Relaxed crystal structures

SrCaSi4 (P-3m1), relaxed in r2SCAN:
{"group": "P-3m1", "cell": {"a": 3.929, "c": 10.072}, "sites": [["Sr", "1a", 0, 0, 0], ["Ca", "1b", 0, 0, 0.5], ["Si", "2d", "1/3", "2/3", 0.2182], ["Si", "2d", "1/3", "2/3", 0.7014]]}

VMoSi4 (P4/mmm), relaxed in r2SCAN:
{"group": "P4/mmm", "cell": {"a": 3.16, "c": 7.788}, "sites": [["Mo", "1a", 0, 0, 0], ["V", "1d", 0.5, 0.5, 0.5], ["Si", "2g", 0, 0, 0.3398], ["Si", "2h", 0.5, 0.5, 0.1698]]}

MoReSi4 (P4/mmm), relaxed in r2SCAN:
{"group": "P4/mmm", "cell": {"a": 3.187, "c": 7.787}, "sites": [["Mo", "1a", 0, 0, 0], ["Re", "1d", 0.5, 0.5, 0.5], ["Si", "2g", 0, 0, 0.3326], ["Si", "2h", 0.5, 0.5, 0.166]]}

TiVSi4 (F222), relaxed in PBEsol:
{"group": "F222", "cell": {"a": 8.035, "b": 4.648, "c": 8.405}, "sites": [["Ti", "4a", 0, 0, 0], ["V", "4c", 0.25, 0.25, 0.25], ["Si", "8e", 0.3384, 0, 0], ["Si", "8j", 0.5867, 0.25, 0.25]]}

VCrSi4 (F222), relaxed in r2SCAN:
{"group": "F222", "cell": {"a": 7.827, "b": 4.436, "c": 8.371}, "sites": [["Cr", "4a", 0, 0, 0], ["V", "4c", 0.25, 0.25, 0.25], ["Si", "8e", 0.3371, 0, 0], ["Si", "8j", 0.5864, 0.25, 0.25]]}

VCrSi4 (Cmmm), relaxed in r2SCAN:
{"group": "Cmmm", "cell": {"a": 4.369, "b": 7.61, "c": 4.366}, "sites": [["V", "2a", 0, 0, 0], ["Cr", "2c", 0.5, 0, 0.5], ["Si", "4i", 0, 0.3359, 0], ["Si", "4j", 0, 0.1632, 0.5]]}

VCrSi4 (P4/mmm), relaxed in r2SCAN:
{"group": "P4/mmm", "cell": {"a": 3.083, "c": 7.617}, "sites": [["Cr", "1a", 0, 0, 0], ["V", "1d", 0.5, 0.5, 0.5], ["Si", "2g", 0, 0, 0.3333], ["Si", "2h", 0.5, 0.5, 0.1607]]}

TiReSi4 (Cmmm), relaxed in r2SCAN:
{"group": "Cmmm", "cell": {"a": 4.531, "b": 7.802, "c": 4.506}, "sites": [["Ti", "2a", 0, 0, 0], ["Re", "2c", 0.5, 0, 0.5], ["Si", "4i", 0, 0.331, 0], ["Si", "4j", 0, 0.1632, 0.5]]}
